Relaxed surfaces of CsHfW2Si6N12 (P-62m)

Miller indices refer to the conventional cell with roughly a = 5.1 Å, c = 12.5 Å. A slab's termination, or an adsorbate's site, needn't be the most stable one. Unless it was free, the lattice is the bulk crystal's, which may come from another functional.

A (0001) slab (2 Cs, 2 Hf, 24 N, 12 Si and 4 W atoms), relaxed in RPBE:
44
Lattice="5.1409 0 0 0 8.9042 0 0 0 29.4154" pbc="T T F"
Cs 5.131 0 8.408
N 3.434 0 11.147
N 0.849 1.469 11.141
N 3.429 2.964 11.148
N 0.865 4.452 11.143
N 3.429 5.94 11.148
N 0.849 7.435 11.141
Si 1.716 0 11.74
Si 4.279 1.496 11.737
Si 1.716 2.973 11.7
Si 4.291 4.452 11.696
Si 1.716 5.932 11.7
Si 4.279 7.408 11.737
N 1.68 2.902 13.426
N 4.352 4.452 13.425
N 1.68 6.003 13.426
N 1.78 0 13.451
N 4.253 1.533 13.451
N 4.253 7.371 13.451
Hf 0 0 14.729
W 2.571 1.484 14.714
W 0.001 2.968 14.701
Hf 2.571 4.452 14.686
W 0.001 5.936 14.701
W 2.571 7.421 14.714
N 1.782 0 15.991
N 4.25 1.551 15.989
N 1.683 2.919 15.965
N 4.35 4.452 15.964
N 1.683 5.985 15.965
N 4.25 7.354 15.989
Si 1.721 0 17.719
Si 4.286 1.48 17.715
Si 1.708 2.956 17.678
Si 4.287 4.452 17.676
Si 1.708 5.948 17.678
Si 4.286 7.425 17.715
N 3.435 0 18.273
N 0.859 1.488 18.268
N 3.42 2.983 18.274
N 0.863 4.452 18.268
N 3.42 5.921 18.274
N 0.859 7.417 18.268
Cs 2.561 4.452 21.007

A (0001) slab with O added as an adsorbate (4 Cs, 4 Hf, 48 N, 1 O, 24 Si and 8 W atoms), relaxed in RPBE with the first 50 atoms held:
89
Lattice="5.1409 8.9042 0 -5.1409 8.9042 0 0 0 29.4154" pbc="T T F"
Cs -0.01 8.904 7.158
Cs 5.131 8.904 7.158
N 0.849 1.469 9.891
N -1.712 2.964 9.898
N 0.865 4.452 9.893
N -1.712 5.94 9.898
N 3.429 5.94 9.898
N -4.292 7.435 9.891
N 0.849 7.435 9.891
N -1.707 8.904 9.897
N 3.434 8.904 9.897
N 0.849 10.374 9.891
N -1.712 11.869 9.898
N 0.865 13.356 9.893
Si -0.85 4.452 10.446
Si -0.85 13.356 10.446
Si -0.862 1.496 10.487
Si 1.716 2.973 10.45
Si -3.425 5.932 10.45
Si 1.716 5.932 10.45
Si -0.862 7.408 10.487
Si -3.424 8.904 10.49
Si 1.716 8.904 10.49
Si -0.862 10.4 10.487
Si 1.716 11.877 10.45
Si -0.862 16.312 10.487
N -0.789 4.452 12.175
N -3.461 6.003 12.176
N 1.68 6.003 12.176
N -0.888 7.371 12.201
N 4.253 7.371 12.201
N -3.361 8.904 12.201
N 1.78 8.904 12.201
N -0.888 10.437 12.201
N 4.253 10.437 12.201
N -3.461 11.806 12.176
N 1.68 11.806 12.176
N -0.789 13.356 12.175
Hf -2.57 4.452 13.436
Hf 2.571 4.452 13.436
Hf 0 0 13.479
W 0.001 2.968 13.451
W 0.001 5.936 13.451
W -2.57 7.421 13.464
W 2.571 7.421 13.464
Hf 0 8.904 13.479
W -2.57 10.388 13.464
W 2.571 10.388 13.464
W 0.001 11.873 13.451
W 0.001 14.84 13.451
N -0.893 1.553 14.726
N 1.679 2.912 14.711
N -0.787 4.452 14.709
N 1.679 5.993 14.711
N -0.893 7.352 14.726
N -3.352 8.905 14.728
N 1.789 8.904 14.728
N -0.893 10.457 14.725
N 1.68 11.816 14.71
N -0.787 13.356 14.707
N 1.68 14.897 14.71
N -0.893 16.256 14.725
Si -0.853 4.452 16.449
Si -3.429 5.942 16.449
Si 1.711 11.867 16.449
Si -0.852 13.356 16.447
Si -0.857 1.487 16.468
Si 1.711 2.964 16.45
Si 1.711 5.941 16.45
Si -0.857 7.417 16.468
Si -3.421 8.904 16.471
Si 1.72 8.904 16.471
Si -0.857 10.391 16.469
Si -0.857 16.321 16.469
N 0.857 1.483 16.989
N -1.719 2.978 16.993
N 0.862 4.452 16.987
N -1.719 5.927 16.993
N -4.284 7.421 16.987
N 0.857 7.421 16.989
N -1.705 8.904 16.993
N 3.436 8.904 16.993
N 0.857 10.388 16.987
N -1.718 11.883 16.992
N 0.864 13.356 16.982
N -1.718 14.83 16.992
Cs 2.309 13.356 20.447
Cs -2.394 13.356 20.454
O -0.042 13.356 21.294

A (0001) slab with O added as an adsorbate (4 Cs, 4 Hf, 48 N, 1 O, 24 Si and 8 W atoms), relaxed in RPBE with the first 50 atoms held:
89
Lattice="5.1409 8.9042 0 -5.1409 8.9042 0 0 0 29.4154" pbc="T T F"
Cs -0.01 8.904 7.158
Cs 5.131 8.904 7.158
N 0.849 1.469 9.891
N -1.712 2.964 9.898
N 0.865 4.452 9.893
N -1.712 5.94 9.898
N 3.429 5.94 9.898
N -4.292 7.435 9.891
N 0.849 7.435 9.891
N -1.707 8.904 9.897
N 3.434 8.904 9.897
N 0.849 10.374 9.891
N -1.712 11.869 9.898
N 0.865 13.356 9.893
Si -0.85 4.452 10.446
Si -0.85 13.356 10.446
Si -0.862 1.496 10.487
Si 1.716 2.973 10.45
Si -3.425 5.932 10.45
Si 1.716 5.932 10.45
Si -0.862 7.408 10.487
Si -3.424 8.904 10.49
Si 1.716 8.904 10.49
Si -0.862 10.4 10.487
Si 1.716 11.877 10.45
Si -0.862 16.312 10.487
N -0.789 4.452 12.175
N -3.461 6.003 12.176
N 1.68 6.003 12.176
N -0.888 7.371 12.201
N 4.253 7.371 12.201
N -3.361 8.904 12.201
N 1.78 8.904 12.201
N -0.888 10.437 12.201
N 4.253 10.437 12.201
N -3.461 11.806 12.176
N 1.68 11.806 12.176
N -0.789 13.356 12.175
Hf -2.57 4.452 13.436
Hf 2.571 4.452 13.436
Hf 0 0 13.479
W 0.001 2.968 13.451
W 0.001 5.936 13.451
W -2.57 7.421 13.464
W 2.571 7.421 13.464
Hf 0 8.904 13.479
W -2.57 10.388 13.464
W 2.571 10.388 13.464
W 0.001 11.873 13.451
W 0.001 14.84 13.451
N -0.87 1.549 14.74
N 1.675 2.905 14.731
N -0.794 4.449 14.703
N -3.456 5.987 14.724
N 1.679 5.988 14.725
N -0.89 7.36 14.736
N -3.366 8.923 14.744
N 1.78 8.906 14.74
N -0.891 10.449 14.719
N 1.683 11.82 14.724
N -0.793 13.354 14.721
N -0.889 16.263 14.735
Si 1.75 3.032 16.428
Si -0.858 4.461 16.406
Si -3.396 8.839 16.445
Si -0.848 10.394 16.42
Si 4.214 10.382 16.441
Si 1.694 11.877 16.446
Si -0.846 13.372 16.449
Si 1.722 5.952 16.452
Si -0.842 7.403 16.456
Si 1.709 8.9 16.465
Si 1.714 14.831 16.451
Si -0.857 16.321 16.463
N -1.722 2.982 17.014
N 0.851 4.462 17.015
N -1.709 5.92 17.017
N 3.426 5.933 17.011
N -4.279 7.411 17.017
N 0.856 7.423 17.023
N -1.697 8.903 17.024
N 3.423 8.904 17.02
N 0.845 10.388 17.022
N -1.704 11.876 17.02
N 0.861 13.356 17.014
N 0.866 1.499 17.078
O 0.907 1.575 18.55
Cs -0.66 3.597 19.841
Cs -1.715 10.129 19.854

A (0001) slab with O added as an adsorbate (4 Cs, 4 Hf, 48 N, 1 O, 24 Si and 8 W atoms), relaxed in RPBE with the first 50 atoms held:
89
Lattice="5.1409 8.9042 0 -5.1409 8.9042 0 0 0 29.4154" pbc="T T F"
Cs -0.01 8.904 7.158
Cs 5.131 8.904 7.158
N 0.849 1.469 9.891
N -1.712 2.964 9.898
N 0.865 4.452 9.893
N -1.712 5.94 9.898
N 3.429 5.94 9.898
N -4.292 7.435 9.891
N 0.849 7.435 9.891
N -1.707 8.904 9.897
N 3.434 8.904 9.897
N 0.849 10.374 9.891
N -1.712 11.869 9.898
N 0.865 13.356 9.893
Si -0.85 4.452 10.446
Si -0.85 13.356 10.446
Si -0.862 1.496 10.487
Si 1.716 2.973 10.45
Si -3.425 5.932 10.45
Si 1.716 5.932 10.45
Si -0.862 7.408 10.487
Si -3.424 8.904 10.49
Si 1.716 8.904 10.49
Si -0.862 10.4 10.487
Si 1.716 11.877 10.45
Si -0.862 16.312 10.487
N -0.789 4.452 12.175
N -3.461 6.003 12.176
N 1.68 6.003 12.176
N -0.888 7.371 12.201
N 4.253 7.371 12.201
N -3.361 8.904 12.201
N 1.78 8.904 12.201
N -0.888 10.437 12.201
N 4.253 10.437 12.201
N -3.461 11.806 12.176
N 1.68 11.806 12.176
N -0.789 13.356 12.175
Hf -2.57 4.452 13.436
Hf 2.571 4.452 13.436
Hf 0 0 13.479
W 0.001 2.968 13.451
W 0.001 5.936 13.451
W -2.57 7.421 13.464
W 2.571 7.421 13.464
Hf 0 8.904 13.479
W -2.57 10.388 13.464
W 2.571 10.388 13.464
W 0.001 11.873 13.451
W 0.001 14.84 13.451
N -0.887 1.548 14.737
N -0.794 4.453 14.72
N -3.457 5.989 14.708
N 1.681 5.985 14.724
N -0.901 7.373 14.739
N -3.345 8.904 14.747
N 1.781 8.904 14.739
N -0.901 10.435 14.739
N -3.457 11.82 14.708
N 1.681 11.823 14.724
N -0.794 13.355 14.72
N -0.887 16.261 14.737
Si 1.705 2.973 16.411
Si -0.851 4.432 16.442
Si -0.814 7.361 16.44
Si -3.5 8.904 16.441
Si -0.814 10.447 16.44
Si -0.851 13.376 16.442
Si 1.705 14.835 16.411
Si 1.72 5.931 16.451
Si 4.266 7.417 16.462
Si 1.717 8.904 16.467
Si 4.266 10.391 16.462
Si 1.72 11.877 16.451
N 0.852 1.495 17.024
N -1.718 2.976 17.018
N 0.864 4.441 17.012
N -1.721 5.921 17.014
N 3.423 5.928 17.018
N 0.861 7.412 17.016
N 3.43 8.904 17.02
N 0.861 10.397 17.016
N -1.721 11.887 17.014
N 0.864 13.367 17.012
N 0.852 16.314 17.024
N -1.727 8.904 17.08
O -1.799 8.904 18.554
Cs -2.728 6.53 19.854
Cs -2.728 11.278 19.854

A (0001) slab (4 Cs, 4 Hf, 48 N, 24 Si and 8 W atoms), relaxed in RPBE with the first 50 atoms held:
88
Lattice="5.1409 8.9042 0 -5.1409 8.9042 0 0 0 29.4154" pbc="T T F"
Cs -0.01 8.904 7.158
Cs 5.131 8.904 7.158
N 0.849 1.469 9.891
N -1.712 2.964 9.898
N 0.865 4.452 9.893
N -1.712 5.94 9.898
N 3.429 5.94 9.898
N -4.292 7.435 9.891
N 0.849 7.435 9.891
N -1.707 8.904 9.897
N 3.434 8.904 9.897
N 0.849 10.374 9.891
N -1.712 11.869 9.898
N 0.865 13.356 9.893
Si -0.85 4.452 10.446
Si -0.85 13.356 10.446
Si -0.862 1.496 10.487
Si 1.716 2.973 10.45
Si -3.425 5.932 10.45
Si 1.716 5.932 10.45
Si -0.862 7.408 10.487
Si -3.424 8.904 10.49
Si 1.716 8.904 10.49
Si -0.862 10.4 10.487
Si 1.716 11.877 10.45
Si -0.862 16.312 10.487
N -0.789 4.452 12.175
N -3.461 6.003 12.176
N 1.68 6.003 12.176
N -0.888 7.371 12.201
N 4.253 7.371 12.201
N -3.361 8.904 12.201
N 1.78 8.904 12.201
N -0.888 10.437 12.201
N 4.253 10.437 12.201
N -3.461 11.806 12.176
N 1.68 11.806 12.176
N -0.789 13.356 12.175
Hf -2.57 4.452 13.436
Hf 2.571 4.452 13.436
Hf 0 0 13.479
W 0.001 2.968 13.451
W 0.001 5.936 13.451
W -2.57 7.421 13.464
W 2.571 7.421 13.464
Hf 0 8.904 13.479
W -2.57 10.388 13.464
W 2.571 10.388 13.464
W 0.001 11.873 13.451
W 0.001 14.84 13.451
N -0.891 1.551 14.739
N 1.682 2.919 14.715
N -0.791 4.452 14.714
N 1.682 5.985 14.715
N -0.891 7.354 14.739
N -3.359 8.904 14.74
N 1.782 8.904 14.74
N -0.891 10.455 14.739
N 1.682 11.823 14.715
N -0.791 13.356 14.714
N 1.682 14.889 14.715
N -0.891 16.258 14.739
Si -0.853 4.452 16.425
Si -3.432 5.949 16.428
Si 1.708 5.949 16.428
Si -3.432 11.86 16.428
Si 1.709 11.86 16.428
Si -0.853 13.356 16.425
Si -0.854 1.48 16.465
Si -0.854 7.425 16.465
Si 4.287 7.425 16.465
Si -3.419 8.904 16.469
Si 1.721 8.904 16.469
Si -0.854 10.384 16.465
N 0.859 1.487 17.018
N -1.721 2.983 17.024
N 0.864 4.452 17.018
N -1.721 5.921 17.024
N -4.281 7.417 17.018
N 0.859 7.417 17.018
N -1.705 8.904 17.023
N 3.436 8.904 17.023
N 0.859 10.392 17.018
N -1.721 11.887 17.024
N 0.864 13.356 17.018
N -1.721 14.825 17.024
Cs 2.562 4.452 19.756
Cs 2.56 13.356 19.756
